Relaxed structures: I-42d ZnSnAs2(110) on P3221 SiO2(01-11)

2 cells of ZnSnAs2(110) on 3 of SiO2(01-11), with [1-11] along [1-213]; the film is strained by +2.0% and +1.2% in the plane and −0.9% along its normal. The learned potential PET-MAD placed the film on the substrate, for up to three pairs of terminations. DFT then relaxed up to 6 Å on each side of the interface, with the rest of the substrate held and the rest of the film rigid, and the same atoms of each slab alone.

The interface (44 As, 108 O, 54 Si, 22 Sn and 22 Zn atoms), relaxed in r2SCAN+rVV10:
250
Lattice="-2.437 6.8404 0 -12.185 -6.8404 0 0 0 56" pbc="T T F"
O -13.514 -1.362 7.33
O -8.64 -1.362 7.33
O -3.766 -1.362 7.33
O -10.377 -3.368 8.129
O -7.94 3.472 8.129
O -3.065 3.472 8.129
Si -9.454 -2.025 8.444
Si -4.58 -2.025 8.444
Si -2.143 4.815 8.444
O -12.298 -5.225 8.594
O -9.861 1.616 8.594
O -4.987 1.616 8.594
Si -10.875 -4.575 9.014
Si -8.438 2.265 9.014
Si -3.564 2.265 9.014
O -12.319 0.99 9.143
O -7.445 0.99 9.143
O -2.571 0.99 9.143
O -10.539 -0.976 9.233
O -5.665 -0.976 9.233
O -3.228 5.864 9.233
Si -10.815 0.562 9.3
Si -5.941 0.562 9.3
Si -1.067 0.562 9.3
O -13.479 -2.534 9.802
O -8.605 -2.534 9.802
O -6.168 4.306 9.802
O -11.085 -4.132 10.575
O -8.648 2.708 10.575
O -3.774 2.708 10.575
O -10.47 0.84 11.245
O -5.596 0.84 11.245
O -0.722 0.84 11.245
Si -13.465 -2.137 11.333
Si -8.591 -2.137 11.333
Si -6.154 4.703 11.333
O -12.473 -0.868 11.617
O -7.599 -0.867 11.617
O -2.725 -0.868 11.617
Si -12.012 -4.604 11.767
Si -9.575 2.236 11.767
Si -4.701 2.236 11.767
O -10.006 -1.704 11.968
O -5.132 -1.704 11.968
O -2.695 5.136 11.968
O -13.042 -3.454 12.196
O -8.168 -3.454 12.196
Si -11.025 -0.511 12.187
Si -6.151 -0.511 12.187
Si -1.277 -0.511 12.187
O -5.731 3.386 12.196
O -11.078 -4.918 13.023
O -8.641 1.922 13.023
O -3.767 1.922 13.023
O -11.078 -0.194 13.763
O -6.204 -0.194 13.763
O -1.33 -0.194 13.763
Si -11.053 -4.657 14.618
Si -8.616 2.183 14.618
Si -3.742 2.183 14.618
O -12.947 -1.725 14.767
O -8.073 -1.725 14.767
O -3.199 -1.725 14.767
O -10.093 -3.396 14.939
O -7.656 3.445 14.939
O -2.782 3.444 14.939
Si -12.012 -0.438 15.054
Si -7.138 -0.438 15.054
Si -2.264 -0.438 15.054
O -12.53 -4.321 15.169
O -10.093 2.519 15.169
O -5.219 2.519 15.169
O -12.947 0.849 15.341
O -8.073 0.849 15.341
O -3.199 0.849 15.341
Si -13.49 -3.06 15.489
Si -8.616 -3.06 15.489
Si -6.179 3.78 15.489
O -11.078 -0.683 16.344
O -6.204 -0.683 16.344
O -1.33 -0.683 16.344
O -13.515 -2.799 17.085
O -8.641 -2.799 17.085
O -6.204 4.042 17.085
Si -11.053 -0.421 17.94
Si -6.179 -0.421 17.94
Si -1.305 -0.421 17.94
O -10.51 -4.33 18.088
O -8.073 2.51 18.088
O -3.199 2.51 18.088
O -10.093 0.84 18.26
O -5.219 0.84 18.26
O -0.345 0.84 18.26
Si -9.575 -3.043 18.375
Si -7.138 3.797 18.375
Si -2.264 3.797 18.375
O -12.53 -0.085 18.49
O -7.656 -0.085 18.49
O -2.782 -0.085 18.49
O -10.51 -1.756 18.663
O -5.636 -1.756 18.663
O -3.199 5.085 18.663
Si -11.053 -5.665 18.811
Si -8.616 1.176 18.811
Si -3.742 1.176 18.811
O -8.641 -3.287 19.666
O -6.204 3.553 19.666
O -1.33 3.553 19.666
O -11.078 -5.403 20.406
O -8.641 1.437 20.406
O -3.767 1.437 20.406
Si -13.469 -3.051 21.266
Si -8.572 -2.937 21.252
Si -6.182 3.821 21.263
O -0.795 -0.126 21.4
O -7.587 -1.683 21.544
O -10.582 -0.022 21.468
O -5.228 5.089 21.548
O -12.515 -1.797 21.621
Si -12.021 -5.701 21.673
O -5.478 -0.072 21.66
Si -9.599 1.243 21.696
O -5.217 -2.695 21.823
O -10.038 -2.586 21.814
Si -4.59 1.273 21.797
O -2.782 4.111 21.757
O -12.912 -4.387 21.983
O -8.031 -4.267 21.984
O -5.61 2.511 21.995
Si -3.747 5.36 22.124
Si -11.059 -1.391 22.191
Si -6.137 -1.426 22.233
O -11.006 -6.059 22.87
O -8.672 0.992 22.981
O -3.598 1.279 23.081
O -3.76 5.492 23.712
O -6.233 -1.309 23.831
O -11.083 -1.186 23.793
Si -10.936 -5.611 24.408
O -9.94 -4.338 24.526
Si -8.506 1.368 24.536
O -7.438 2.589 24.648
Si -3.537 1.339 24.712
O -12.424 -5.19 24.835
O -8.188 -2.51 25.068
Si -7.087 -1.307 25.21
Si -11.841 -1.241 25.224
O -2.977 -0.059 25.242
O -9.911 1.784 25.234
Si -4.406 5.495 25.201
O -12.718 -2.596 25.299
O -12.835 0.033 25.334
O -7.964 0.068 25.294
O -5.039 1.608 25.285
O -2.588 2.539 25.311
O -5.421 4.196 25.339
Si -8.668 -3.987 25.47
Si -6.132 2.783 25.591
Si -1.024 2.767 25.709
O -3.237 5.517 26.268
O -10.806 -1.095 26.431
O -6.215 -1.422 26.527
Sn -9.846 -3.875 27.829
As -9.677 -1.213 27.823
As -7.015 2.218 27.783
As -12.434 -4.658 27.888
Zn -0.512 -0.288 27.862
Zn -6.513 -0.155 27.866
As -2.896 -0.886 28.164
Sn -5.041 3.509 28.749
As -13.663 -1.217 29.724
Zn -8.628 3.063 29.825
Sn -11.157 -0.39 29.89
Zn -1.173 3.184 29.931
As -8.554 -4.59 29.992
As -6.289 -1.285 30.017
Sn -3.9 -0.268 30.388
As -3.502 2.348 30.387
As -12.193 -4.501 31.936
As -7.411 2.311 31.886
Zn -9.814 -3.76 31.99
Sn -2.513 6.535 31.982
As -9.999 -1.281 32.1
Sn -7.546 -0.331 32.081
Zn -5.076 3.138 32.132
As -2.518 -1.262 32.316
As -8.708 -4.671 33.996
As -3.834 2.17 33.996
Zn -11.103 -0.312 34.092
Zn -3.792 -0.312 34.092
Sn -8.675 3.111 34.093
Sn -1.364 3.111 34.093
As -13.47 -1.091 34.185
As -6.159 -1.091 34.185
As -9.816 -1.089 36.048
As -2.505 -1.089 36.048
Sn -9.893 -3.728 36.14
Zn -7.449 -0.313 36.14
Sn -5.019 3.112 36.14
Zn -2.575 6.527 36.14
As -12.363 -4.672 36.236
As -7.489 2.168 36.236
As -13.582 -1.25 38.095
As -6.271 -1.25 38.095
Sn -11.112 -0.309 38.193
Sn -3.801 -0.309 38.193
Zn -8.666 3.108 38.191
Zn -1.355 3.108 38.191
As -8.596 -4.511 38.285
As -3.722 2.33 38.285
As -12.253 -4.51 40.148
As -7.379 2.331 40.148
Zn -9.886 -3.733 40.24
Sn -7.456 -0.308 40.24
Zn -5.012 3.107 40.24
Sn -2.582 6.532 40.24
As -9.926 -1.252 40.336
As -2.615 -1.252 40.336
As -8.708 -4.671 42.195
As -3.834 2.17 42.195
Zn -11.103 -0.312 42.291
Zn -3.792 -0.312 42.291
Sn -8.675 3.111 42.293
Sn -1.364 3.111 42.293
As -13.47 -1.091 42.384
As -6.159 -1.091 42.384
As -9.823 -1.078 44.23
As -2.512 -1.078 44.23
Sn -9.889 -3.719 44.334
Zn -7.458 -0.31 44.318
Sn -5.015 3.122 44.334
Zn -2.584 6.53 44.318
As -12.369 -4.663 44.452
As -7.495 2.177 44.452
As -13.575 -1.302 46.271
As -6.263 -1.302 46.271
Sn -11.132 -0.299 46.399
Sn -3.821 -0.299 46.399
As -8.569 -4.505 46.47
As -3.695 2.335 46.47
Zn -8.601 3.055 46.517
Zn -1.29 3.055 46.517
Zn -10.249 -3.562 47.956
Sn -7.737 -0.011 47.972
Sn -0.426 -0.012 47.972
Zn -5.375 3.279 47.956
As -10.006 -1.148 48.61
As -2.695 -1.148 48.61
As -12.409 -4.425 48.658
As -7.535 2.415 48.658

The strained slab of I-42d ZnSnAs2(110) alone (44 As, 22 Sn and 22 Zn atoms), relaxed in r2SCAN+rVV10:
88
Lattice="-2.437 6.8404 0 -12.185 -6.8404 0 0 0 34.56" pbc="T T F"
As -12.497 -4.55 6.803
As -7.622 2.29 6.803
As -9.929 -1.052 6.878
As -2.618 -1.052 6.878
Sn -10.268 -3.566 7.516
Zn -7.76 -0.018 7.535
Zn -0.449 -0.018 7.535
Sn -5.394 3.274 7.516
As -13.589 -1.28 8.994
As -6.278 -1.28 8.994
Zn -8.575 3.064 8.962
Zn -1.264 3.064 8.962
Sn -11.137 -0.3 9.077
Sn -3.826 -0.3 9.077
As -8.532 -4.511 9.191
As -3.658 2.329 9.191
As -12.267 -4.52 11.021
As -7.393 2.321 11.021
Zn -9.897 -3.725 11.146
Sn -7.461 -0.324 11.138
Zn -5.023 3.115 11.147
Sn -2.587 6.516 11.138
As -9.941 -1.244 11.229
As -2.63 -1.244 11.229
As -8.709 -4.677 13.082
As -3.835 2.163 13.082
Zn -11.104 -0.319 13.178
Zn -3.793 -0.319 13.178
Sn -8.676 3.105 13.18
Sn -1.365 3.105 13.18
As -13.471 -1.097 13.272
As -6.16 -1.097 13.272
As -9.817 -1.096 15.135
As -2.506 -1.096 15.135
Sn -9.894 -3.735 15.227
Zn -7.45 -0.32 15.227
Sn -5.02 3.105 15.227
Zn -2.576 6.521 15.227
As -12.364 -4.679 15.323
As -7.49 2.162 15.323
As -13.583 -1.257 17.182
As -6.272 -1.257 17.182
Sn -11.113 -0.316 17.28
Sn -3.802 -0.316 17.28
Zn -8.667 3.101 17.278
Zn -1.356 3.101 17.278
As -8.597 -4.518 17.371
As -3.723 2.323 17.371
As -12.254 -4.516 19.235
As -7.38 2.324 19.235
Zn -9.887 -3.74 19.326
Sn -7.457 -0.315 19.326
Zn -5.013 3.1 19.326
Sn -2.583 6.525 19.326
As -9.927 -1.258 19.423
As -2.616 -1.258 19.423
As -8.709 -4.677 21.282
As -3.835 2.163 21.282
Zn -11.104 -0.319 21.378
Zn -3.793 -0.319 21.378
Sn -8.676 3.105 21.38
Sn -1.365 3.105 21.38
As -13.471 -1.097 21.471
As -6.16 -1.097 21.471
As -9.824 -1.085 23.317
As -2.513 -1.085 23.317
Sn -9.89 -3.725 23.42
Zn -7.46 -0.317 23.404
Sn -5.016 3.115 23.42
Zn -2.586 6.523 23.404
As -12.37 -4.67 23.539
As -7.496 2.17 23.539
As -13.575 -1.309 25.358
As -6.264 -1.309 25.358
Sn -11.133 -0.306 25.485
Sn -3.822 -0.306 25.485
As -8.57 -4.512 25.557
As -3.696 2.328 25.557
Zn -8.601 3.049 25.604
Zn -1.291 3.049 25.604
Zn -10.25 -3.568 27.043
Zn -5.376 3.272 27.043
Sn -7.738 -0.018 27.058
Sn -0.427 -0.018 27.058
As -12.41 -4.432 27.745
As -10.007 -1.155 27.697
As -2.696 -1.155 27.697
As -7.536 2.408 27.745
